Relaxed structures: Fd-3m NdMg2(110) on Fd-3m Pd13Te3(110)

2 cells of NdMg2(110) on 1 of Pd13Te3(110), with [001] along [1-10]; the film is strained by +4.2% and +4.2% in the plane and −2.7% along its normal. The learned potential PET-MAD placed the film on the substrate, for up to three pairs of terminations. DFT then relaxed up to 6 Å on each side of the interface, with the rest of the substrate held and the rest of the film rigid, and the same atoms of each slab alone.

The interface (32 Mg, 16 Nd, 78 Pd and 18 Te atoms), relaxed in r2SCAN+rVV10:
144
Lattice="9.0118 0 0 0 12.7446 0 0 0 38.4" pbc="T T F"
Te 4.505 0.064 7.207
Te 0 3.129 7.207
Te 2.252 7.968 7.287
Te 6.761 7.969 7.288
Pd 2.255 1.596 7.419
Pd 6.76 1.592 7.418
Pd 2.081 4.661 7.41
Pd 6.932 4.666 7.412
Pd 0 6.525 7.415
Pd 4.505 9.407 7.416
Pd 2.428 11.267 7.414
Pd 6.585 11.269 7.412
Pd 4.508 3.322 7.519
Pd 4.505 6.401 7.493
Pd 0 9.534 7.491
Pd 0.001 12.608 7.519
Pd 4.506 1.363 9.403
Pd 0 1.826 9.4
Pd 2.329 6.413 9.483
Pd 6.682 6.416 9.485
Pd 2.175 9.517 9.487
Pd 6.835 9.521 9.487
Pd 9.01 4.747 9.584
Te 4.505 4.815 9.604
Te 0 11.115 9.604
Pd 4.504 11.186 9.584
Pd 2.103 0.003 9.738
Pd 6.907 0.003 9.737
Pd 2.4 3.186 9.737
Pd 6.609 3.186 9.738
Pd 9.01 7.851 9.821
Pd 4.506 8.081 9.822
Pd 0 0 11.844
Pd 4.506 0.163 11.844
Te 2.253 1.593 11.844
Te 6.759 1.593 11.844
Pd 0 3.023 11.844
Pd 4.506 3.186 11.844
Pd 2.064 4.913 11.844
Pd 6.948 4.913 11.844
Pd 4.506 6.21 11.844
Te 0 6.372 11.844
Pd 2.253 7.965 11.844
Pd 6.759 7.965 11.844
Te 4.506 9.558 11.844
Pd 0 9.721 11.844
Pd 2.442 11.018 11.844
Pd 6.57 11.018 11.844
Pd 0 7.832 13.908
Pd 4.506 8.099 13.908
Pd 2.138 0 13.982
Pd 6.874 0 13.982
Pd 2.368 3.186 13.982
Pd 6.644 3.186 13.982
Te 8.981 11.121 14.048
Te 4.491 4.818 14.076
Pd 9.005 4.825 14.132
Pd 6.625 6.416 14.146
Pd 2.143 9.59 14.14
Pd 4.502 11.192 14.1
Pd 4.507 1.46 14.235
Pd 0.005 1.731 14.201
Pd 2.343 6.354 14.29
Pd 6.856 9.582 14.264
Pd 4.747 3.333 16.214
Pd 4.793 9.422 16.244
Pd 0.021 9.538 16.224
Pd 0.324 12.625 16.159
Te 4.634 0.007 16.315
Pd 6.955 1.422 16.317
Te 0.106 3.205 16.258
Pd 7.114 4.91 16.348
Pd 4.537 6.321 16.333
Te 2.457 8.17 16.308
Pd 2.445 1.658 16.436
Te 6.982 7.8 16.381
Pd 2.605 11.095 16.424
Pd 0.34 6.6 16.533
Pd 2.249 4.625 16.587
Pd 6.834 11.292 16.568
Pd 6.542 3.126 18.309
Pd 4.763 11.131 18.442
Te 8.85 11.563 18.43
Pd 4.468 1.422 18.549
Pd 8.999 1.657 18.466
Te 4.293 4.635 18.542
Pd 5.291 8.018 18.463
Pd 8.993 4.482 18.566
Pd 1.394 9.429 18.616
Pd 2.655 6.877 18.712
Pd 2.245 12.631 18.754
Pd 2.344 3.004 18.989
Pd 8.933 7.128 19.234
Pd 6.82 0.239 19.313
Pd 6.701 5.765 19.313
Nd 7.147 9.421 19.941
Pd 3.682 9.39 20.078
Mg 1.516 5.02 20.554
Nd 7.3 3.052 20.749
Mg 1.382 1.429 20.774
Mg 1.553 11.02 20.813
Nd 4.547 12.494 20.864
Nd 4.623 6.663 20.967
Mg 1.523 8.036 20.951
Mg 8.069 6.402 21.775
Mg 3.615 3.182 21.889
Mg 8.011 12.568 21.912
Mg 3.587 9.57 22.549
Mg 5.889 1.578 23.702
Nd 0.327 3.224 23.697
Mg 5.924 4.753 23.685
Nd 2.461 0.02 23.763
Nd 2.562 6.264 23.826
Mg 6.005 7.993 23.784
Nd 0.168 9.581 23.754
Mg 5.957 11.117 23.794
Mg 8.201 6.35 25.042
Mg 8.164 0.027 25.093
Mg 3.654 3.164 25.094
Mg 3.711 9.534 25.316
Mg 1.393 1.583 26.655
Nd 7.069 3.179 26.72
Mg 1.394 4.77 26.658
Nd 4.729 6.362 26.723
Mg 1.393 7.955 26.655
Nd 7.069 9.551 26.72
Mg 1.394 11.142 26.658
Nd 4.729 12.734 26.723
Mg 3.64 3.175 28.156
Mg 8.156 6.362 28.156
Mg 3.64 9.547 28.156
Mg 8.156 12.734 28.156
Nd 0.241 3.174 29.629
Nd 2.537 6.366 29.627
Nd 0.241 9.546 29.629
Nd 2.537 12.738 29.627
Mg 5.895 1.582 29.713
Mg 5.898 4.77 29.709
Mg 5.895 7.955 29.713
Mg 5.898 11.142 29.709
Mg 3.445 3.174 31.104
Mg 8.35 6.359 31.1
Mg 3.445 9.546 31.104
Mg 8.35 12.731 31.1

The slab of Fd-3m Pd13Te3(110) alone (78 Pd and 18 Te atoms), relaxed in r2SCAN+rVV10:
96
Lattice="9.0118 0 0 0 12.7446 0 0 0 25.6" pbc="T T F"
Te 4.505 0.064 7.032
Te 0 3.129 7.032
Te 2.252 7.968 7.113
Te 6.761 7.969 7.114
Pd 2.255 1.596 7.245
Pd 6.76 1.592 7.244
Pd 2.081 4.661 7.235
Pd 6.932 4.666 7.237
Pd 0 6.525 7.241
Pd 4.505 9.407 7.241
Pd 2.428 11.267 7.24
Pd 6.585 11.269 7.237
Pd 4.508 3.322 7.345
Pd 4.505 6.401 7.319
Pd 0 9.534 7.317
Pd 0.001 12.608 7.345
Pd 4.506 1.363 9.229
Pd 0 1.826 9.226
Pd 2.329 6.413 9.309
Pd 6.682 6.416 9.31
Pd 2.175 9.517 9.313
Pd 6.835 9.521 9.313
Pd 9.01 4.747 9.41
Te 4.505 4.815 9.429
Te 0 11.115 9.43
Pd 4.504 11.186 9.41
Pd 2.103 0.003 9.563
Pd 6.907 0.003 9.563
Pd 2.4 3.186 9.563
Pd 6.609 3.186 9.563
Pd 9.01 7.851 9.646
Pd 4.506 8.081 9.647
Pd 0 0 11.67
Pd 4.506 0.163 11.67
Te 2.253 1.593 11.67
Te 6.759 1.593 11.67
Pd 0 3.023 11.67
Pd 4.506 3.186 11.67
Pd 2.064 4.913 11.67
Pd 6.948 4.913 11.67
Pd 4.506 6.21 11.67
Te 0 6.372 11.67
Pd 2.253 7.965 11.67
Pd 6.759 7.965 11.67
Te 4.506 9.558 11.67
Pd 0 9.721 11.67
Pd 2.442 11.018 11.67
Pd 6.57 11.018 11.67
Pd 0 7.832 13.733
Pd 4.506 8.099 13.733
Pd 2.138 0 13.807
Pd 6.874 0 13.807
Pd 2.368 3.186 13.807
Pd 6.644 3.186 13.807
Pd 0 4.767 13.906
Pd 4.506 11.164 13.906
Te 4.506 4.783 14
Pd 2.382 6.396 14.013
Pd 6.63 6.396 14.013
Pd 2.124 9.534 14.013
Pd 6.888 9.535 14.012
Te 0 11.148 14
Pd 4.506 1.49 14.126
Pd 0 1.696 14.126
Pd 2.254 1.593 16.125
Pd 6.76 1.593 16.124
Pd 2.082 4.659 16.117
Pd 6.932 4.658 16.117
Pd 0 6.52 16.091
Pd 4.506 9.411 16.091
Pd 2.427 11.273 16.116
Pd 6.588 11.272 16.117
Te 0.002 3.212 16.17
Te 2.253 7.964 16.188
Te 6.759 7.966 16.187
Te 4.508 12.719 16.171
Pd 4.507 3.35 16.271
Pd 4.508 6.325 16.255
Pd 0.002 9.606 16.255
Pd 0.001 12.581 16.271
Pd 4.508 1.374 18.267
Pd 0.004 1.812 18.267
Pd 0.003 4.751 18.278
Pd 2.37 6.365 18.258
Pd 6.649 6.367 18.256
Pd 2.143 9.566 18.257
Pd 6.876 9.564 18.258
Pd 4.51 11.179 18.278
Pd 2.103 0.032 18.404
Pd 6.916 0.035 18.404
Pd 2.41 3.154 18.404
Pd 6.609 3.151 18.404
Pd 0.004 7.745 18.465
Pd 4.509 8.186 18.465
Te 4.51 4.705 18.626
Te 0.003 11.226 18.626

The strained slab of Fd-3m NdMg2(110) alone (32 Mg and 16 Nd atoms), relaxed in r2SCAN+rVV10:
48
Lattice="9.0118 0 0 0 12.7446 0 0 0 24" pbc="T T F"
Mg 1.371 1.614 6.954
Mg 1.371 4.801 6.955
Mg 1.371 7.986 6.954
Mg 1.371 11.173 6.954
Nd 4.632 0.02 7.079
Nd 7.121 3.208 7.081
Nd 4.632 6.391 7.079
Nd 7.121 9.58 7.08
Mg 8.034 0.021 8.112
Mg 3.72 3.207 8.113
Mg 8.033 6.393 8.112
Mg 3.72 9.579 8.113
Nd 2.54 0.021 9.745
Nd 0.204 3.206 9.743
Nd 2.542 6.395 9.746
Nd 0.204 9.579 9.742
Mg 5.877 1.614 9.809
Mg 5.877 4.801 9.809
Mg 5.877 7.986 9.808
Mg 5.877 11.173 9.808
Mg 8.151 0.02 11.17
Mg 3.603 3.207 11.171
Mg 8.152 6.392 11.17
Mg 3.603 9.579 11.171
Nd 4.706 0.02 12.746
Mg 1.37 1.613 12.678
Nd 7.047 3.209 12.743
Mg 1.371 4.8 12.681
Nd 4.706 6.392 12.746
Mg 1.37 7.985 12.678
Nd 7.047 9.581 12.743
Mg 1.371 11.172 12.681
Mg 8.134 0.02 14.18
Mg 3.617 3.205 14.179
Mg 8.134 6.392 14.18
Mg 3.617 9.577 14.179
Nd 2.514 0.024 15.65
Mg 5.873 1.613 15.737
Nd 0.219 3.204 15.652
Mg 5.875 4.8 15.733
Nd 2.514 6.396 15.65
Mg 5.873 7.985 15.737
Nd 0.219 9.576 15.652
Mg 5.875 11.172 15.733
Mg 8.327 0.016 17.123
Mg 3.422 3.204 17.128
Mg 8.327 6.389 17.123
Mg 3.422 9.576 17.128

The interface (32 Mg, 16 Nd, 78 Pd and 18 Te atoms), relaxed in r2SCAN+rVV10:
144
Lattice="9.0118 0 0 0 12.7446 0 0 0 38.4" pbc="T T F"
Te 4.505 0.064 7.682
Te 0 3.129 7.682
Te 2.252 7.968 7.763
Te 6.761 7.969 7.764
Pd 2.255 1.596 7.895
Pd 6.76 1.592 7.894
Pd 2.081 4.661 7.885
Pd 6.932 4.666 7.887
Pd 0 6.525 7.891
Pd 4.505 9.407 7.891
Pd 2.428 11.267 7.89
Pd 6.585 11.269 7.887
Pd 4.508 3.322 7.995
Pd 4.505 6.401 7.969
Pd 0 9.534 7.967
Pd 0.001 12.608 7.995
Pd 4.506 1.363 9.879
Pd 0 1.826 9.876
Pd 2.329 6.413 9.959
Pd 6.682 6.416 9.96
Pd 2.175 9.517 9.963
Pd 6.835 9.521 9.963
Pd 9.01 4.747 10.06
Te 4.505 4.815 10.079
Te 0 11.115 10.08
Pd 4.504 11.186 10.06
Pd 2.103 0.003 10.213
Pd 6.907 0.003 10.213
Pd 2.4 3.186 10.213
Pd 6.609 3.186 10.213
Pd 9.01 7.851 10.296
Pd 4.506 8.081 10.297
Pd 0 0 12.319
Pd 4.506 0.163 12.319
Te 2.253 1.593 12.319
Te 6.759 1.593 12.319
Pd 0 3.023 12.319
Pd 4.506 3.186 12.319
Pd 2.064 4.913 12.319
Pd 6.948 4.913 12.319
Pd 4.506 6.21 12.319
Te 0 6.372 12.319
Pd 2.253 7.965 12.319
Pd 6.759 7.965 12.319
Te 4.506 9.558 12.319
Pd 0 9.721 12.319
Pd 2.442 11.018 12.319
Pd 6.57 11.018 12.319
Pd 0 7.832 14.383
Pd 4.506 8.099 14.383
Pd 2.138 0 14.457
Pd 6.874 0 14.457
Pd 2.368 3.186 14.457
Pd 6.644 3.186 14.457
Te 4.496 4.874 14.521
Te 0.011 11.054 14.521
Pd 9.011 4.772 14.562
Pd 4.503 11.159 14.566
Pd 4.505 1.444 14.688
Pd 9.009 1.741 14.686
Pd 2.342 6.371 14.743
Pd 6.656 6.38 14.707
Pd 6.861 9.55 14.701
Pd 2.166 9.557 14.745
Pd 4.578 3.339 16.579
Pd 8.986 12.59 16.579
Te 0.07 3.204 16.734
Te 4.506 12.725 16.739
Pd 7 4.659 16.841
Pd 0.036 6.527 16.791
Pd 4.511 9.4 16.792
Pd 6.572 11.256 16.846
Pd 2.284 1.589 16.931
Pd 6.786 1.595 16.869
Pd 4.519 6.357 16.914
Te 2.277 7.961 16.879
Te 6.782 7.967 16.866
Pd 0.039 9.569 16.911
Pd 2.147 4.644 16.967
Pd 2.415 11.293 16.961
Pd 0.011 1.537 18.774
Pd 4.576 1.647 18.78
Te 4.404 4.417 18.928
Te 0.189 11.508 18.924
Pd 6.638 6.312 19.034
Pd 6.967 9.614 19.042
Pd 0.139 4.878 19.076
Pd 4.446 11.046 19.073
Pd 6.842 3.191 19.239
Pd 2.061 9.536 19.248
Pd 6.762 12.733 19.233
Pd 2.531 6.384 19.253
Pd 0.075 7.604 19.309
Pd 4.516 8.322 19.311
Pd 2.346 0.159 19.492
Pd 2.242 3.025 19.489
Mg 4.719 0.11 20.772
Mg 8.893 3.067 20.774
Mg 4.798 6.397 20.835
Mg 8.816 9.527 20.835
Mg 2.302 7.96 21.451
Mg 2.377 11.121 21.549
Mg 2.228 4.799 21.554
Nd 8.083 6.287 21.569
Nd 5.532 9.635 21.571
Nd 8.04 0.005 21.728
Nd 5.574 3.173 21.733
Mg 2.303 1.589 21.786
Mg 0.12 3.18 23.523
Mg 4.435 6.321 23.531
Mg 0.186 9.586 23.529
Mg 4.497 12.731 23.523
Nd 1.212 6.37 24.805
Mg 6.815 7.954 24.804
Nd 3.407 9.538 24.809
Mg 6.815 1.582 24.876
Nd 3.381 3.171 24.857
Mg 6.813 4.776 24.876
Mg 6.819 11.132 24.873
Nd 1.237 12.737 24.852
Mg 0.058 3.172 26.382
Mg 4.563 6.36 26.385
Mg 0.058 9.545 26.382
Mg 4.563 12.732 26.385
Mg 2.31 1.582 27.828
Mg 2.31 4.766 27.825
Mg 2.31 7.955 27.828
Mg 2.31 11.139 27.825
Nd 5.554 3.176 27.966
Nd 8.078 6.361 27.964
Nd 5.554 9.548 27.966
Nd 8.078 12.733 27.964
Mg 0.139 3.174 29.462
Mg 4.48 6.36 29.459
Mg 0.139 9.546 29.462
Mg 4.48 12.733 29.459
Nd 3.6 3.174 30.569
Nd 1.02 6.359 30.575
Nd 3.6 9.546 30.569
Nd 1.02 12.731 30.575
Mg 6.813 1.584 30.698
Mg 6.814 4.769 30.703
Mg 6.813 7.956 30.698
Mg 6.814 11.141 30.703

The strained slab of Fd-3m NdMg2(110) alone (32 Mg and 16 Nd atoms), relaxed in r2SCAN+rVV10:
48
Lattice="9.0118 0 0 0 12.7446 0 0 0 24" pbc="T T F"
Mg 8.802 3.165 6.954
Mg 4.856 6.349 6.954
Mg 8.807 9.537 6.953
Mg 4.854 12.724 6.954
Mg 2.322 1.57 8.262
Mg 2.323 4.757 8.263
Mg 2.324 7.943 8.264
Mg 2.325 11.129 8.264
Nd 5.667 3.163 8.526
Nd 7.988 6.351 8.523
Nd 5.673 9.536 8.518
Nd 7.988 12.722 8.524
Mg 0.094 3.163 9.852
Mg 4.552 6.35 9.853
Mg 0.094 9.536 9.852
Mg 4.552 12.721 9.853
Nd 3.437 3.163 11.246
Nd 1.21 6.349 11.246
Nd 3.434 9.535 11.249
Nd 1.21 12.721 11.246
Mg 6.828 1.569 11.4
Mg 6.829 4.756 11.401
Mg 6.827 7.942 11.399
Mg 6.828 11.128 11.4
Mg 0.07 3.16 12.804
Mg 4.575 6.348 12.807
Mg 0.07 9.532 12.804
Mg 4.575 12.72 12.807
Mg 2.322 1.57 14.25
Mg 2.322 4.754 14.247
Mg 2.322 7.942 14.25
Mg 2.322 11.126 14.247
Nd 5.566 3.163 14.387
Nd 8.09 6.349 14.386
Nd 5.566 9.536 14.387
Nd 8.09 12.721 14.386
Mg 0.151 3.162 15.883
Mg 4.492 6.348 15.881
Mg 0.151 9.534 15.883
Mg 4.492 12.72 15.881
Nd 3.612 3.162 16.99
Nd 1.032 6.347 16.996
Nd 3.612 9.534 16.99
Nd 1.032 12.719 16.996
Mg 6.825 1.572 17.12
Mg 6.826 4.756 17.124
Mg 6.825 7.944 17.12
Mg 6.826 11.129 17.124

The interface (32 Mg, 16 Nd, 78 Pd and 18 Te atoms), relaxed in r2SCAN+rVV10:
144
Lattice="9.0118 0 0 0 12.7446 0 0 0 38.4" pbc="T T F"
Te 4.505 0.064 7.054
Te 0 3.129 7.054
Te 2.252 7.968 7.134
Te 6.761 7.969 7.135
Pd 2.255 1.596 7.266
Pd 6.76 1.592 7.265
Pd 2.081 4.661 7.256
Pd 6.932 4.666 7.258
Pd 4.505 6.401 7.34
Pd 0 6.525 7.262
Pd 4.505 9.407 7.263
Pd 0 9.534 7.338
Pd 2.428 11.267 7.261
Pd 6.585 11.269 7.258
Pd 4.508 3.322 7.366
Pd 0.001 12.608 7.366
Pd 4.506 1.363 9.25
Pd 0 1.826 9.247
Pd 2.329 6.413 9.33
Pd 6.682 6.416 9.332
Pd 2.175 9.517 9.334
Pd 6.835 9.521 9.334
Pd 9.01 4.747 9.431
Pd 4.504 11.186 9.431
Te 4.505 4.815 9.451
Te 0 11.115 9.451
Pd 2.103 0.003 9.585
Pd 6.907 0.003 9.584
Pd 2.4 3.186 9.584
Pd 6.609 3.186 9.584
Pd 9.01 7.851 9.668
Pd 4.506 8.081 9.668
Pd 0 0 11.691
Pd 4.506 0.163 11.691
Te 2.253 1.593 11.691
Te 6.759 1.593 11.691
Pd 0 3.023 11.691
Pd 4.506 3.186 11.691
Pd 2.064 4.913 11.691
Pd 6.948 4.913 11.691
Pd 4.506 6.21 11.691
Te 0 6.372 11.691
Pd 2.253 7.965 11.691
Pd 6.759 7.965 11.691
Te 4.506 9.558 11.691
Pd 0 9.721 11.691
Pd 2.442 11.018 11.691
Pd 6.57 11.018 11.691
Pd 2.138 0 13.829
Pd 6.874 0 13.829
Pd 2.368 3.186 13.829
Pd 6.644 3.186 13.829
Pd 0 7.832 13.755
Pd 4.506 8.099 13.755
Pd 0.018 4.778 13.91
Te 4.493 4.79 13.93
Pd 6.633 6.391 13.961
Pd 6.875 9.548 13.981
Te 0.01 11.139 13.993
Pd 4.494 11.162 13.955
Pd 4.505 1.456 14.11
Pd 2.366 6.365 14.081
Pd 2.14 9.573 14.075
Pd 9.01 1.717 14.182
Pd 7.05 4.725 16.013
Pd 6.622 11.249 16.035
Pd 4.641 3.328 16.137
Te 6.886 7.953 16.073
Te 4.571 0.025 16.194
Pd 2.311 1.604 16.235
Pd 6.828 1.566 16.198
Te 0.12 3.264 16.198
Pd 4.581 6.392 16.165
Pd 0.148 6.498 16.195
Te 2.345 7.994 16.202
Pd 4.605 9.396 16.199
Pd 2.234 4.68 16.317
Pd 2.528 11.256 16.298
Pd 0.076 12.538 16.26
Pd 0.127 9.606 16.376
Pd 6.626 6.217 18.242
Pd 6.892 9.703 18.223
Pd 8.897 1.695 18.302
Pd 4.709 1.507 18.388
Pd 6.718 3.473 18.356
Te 4.36 4.738 18.386
Pd 6.899 12.462 18.406
Pd 0.269 4.792 18.63
Pd 2.386 6.53 18.612
Pd 8.887 7.712 18.578
Pd 4.615 8.142 18.647
Pd 2.206 9.424 18.608
Pd 4.462 11.096 18.55
Te 0.336 11.25 18.641
Pd 2.311 0.186 18.683
Pd 2.375 2.997 18.715
Mg 6.818 1.611 19.968
Mg 6.775 7.996 20.03
Mg 4.211 12.736 20.62
Mg 4.145 9.621 20.73
Nd 1.028 1.616 20.842
Mg 4.231 3.076 20.786
Nd 7.592 4.831 20.754
Mg 4.23 6.467 20.781
Nd 1.092 7.949 20.889
Nd 7.305 11.139 20.966
Mg 1.998 4.763 22.248
Mg 1.918 11.187 22.316
Mg 6.284 1.559 22.632
Mg 6.25 7.991 22.668
Nd 3.057 1.6 23.915
Mg 8.687 3.197 23.873
Nd 5.277 4.775 23.854
Mg 8.686 6.372 23.89
Nd 3.029 7.964 23.928
Mg 8.666 9.57 23.896
Nd 5.169 11.164 23.888
Mg 8.671 12.742 23.894
Mg 6.413 1.598 25.404
Mg 1.908 4.783 25.4
Mg 6.413 7.97 25.404
Mg 1.908 11.155 25.4
Mg 4.186 0.013 26.892
Nd 0.838 1.603 26.94
Mg 4.186 3.184 26.895
Mg 4.186 6.385 26.892
Nd 0.838 7.975 26.94
Mg 4.186 9.557 26.895
Nd 7.446 4.785 27.039
Nd 7.446 11.157 27.039
Mg 1.982 4.784 28.362
Mg 1.982 11.156 28.362
Mg 6.404 1.599 28.552
Mg 6.404 7.972 28.552
Nd 2.978 1.597 29.817
Nd 5.377 4.787 29.765
Nd 2.978 7.969 29.817
Nd 5.377 11.159 29.765
Mg 8.787 3.21 29.872
Mg 8.787 6.366 29.874
Mg 8.787 9.582 29.872
Mg 8.787 12.738 29.874
Mg 2.192 4.788 31.278
Mg 2.192 11.161 31.278

The strained slab of Fd-3m NdMg2(110) alone (32 Mg and 16 Nd atoms), relaxed in r2SCAN+rVV10:
48
Lattice="9.0118 0 0 0 12.7446 0 0 0 25.6" pbc="T T F"
Mg 6.661 1.601 6.992
Mg 6.662 7.973 6.993
Mg 4.247 0.019 8.361
Mg 4.247 3.181 8.362
Mg 4.247 6.392 8.361
Mg 4.247 9.553 8.362
Nd 7.504 4.786 8.514
Nd 7.502 11.159 8.516
Nd 0.863 1.601 8.604
Nd 0.864 7.973 8.605
Mg 1.956 4.786 9.699
Mg 1.956 11.159 9.699
Mg 6.536 1.6 9.882
Mg 6.536 7.972 9.882
Nd 5.432 4.786 11.246
Nd 5.433 11.159 11.245
Nd 3.13 1.599 11.292
Nd 3.13 7.971 11.291
Mg 8.758 3.221 11.376
Mg 8.759 6.351 11.376
Mg 8.758 9.594 11.376
Mg 8.759 12.724 11.377
Mg 6.499 1.599 12.788
Mg 1.994 4.784 12.784
Mg 6.499 7.972 12.788
Mg 1.994 11.156 12.784
Mg 4.272 0.014 14.276
Nd 0.924 1.604 14.324
Mg 4.273 3.186 14.279
Mg 4.272 6.386 14.276
Nd 0.924 7.976 14.324
Mg 4.273 9.558 14.279
Nd 7.532 4.786 14.423
Nd 7.532 11.158 14.423
Mg 2.068 4.786 15.745
Mg 2.068 11.158 15.745
Mg 6.491 1.601 15.936
Mg 6.491 7.973 15.936
Nd 5.463 4.788 17.149
Nd 5.463 11.16 17.149
Nd 3.064 1.598 17.201
Nd 3.064 7.971 17.201
Mg 8.873 3.211 17.256
Mg 8.873 6.367 17.258
Mg 8.873 9.583 17.256
Mg 8.873 12.739 17.258
Mg 2.279 4.79 18.662
Mg 2.279 11.162 18.662
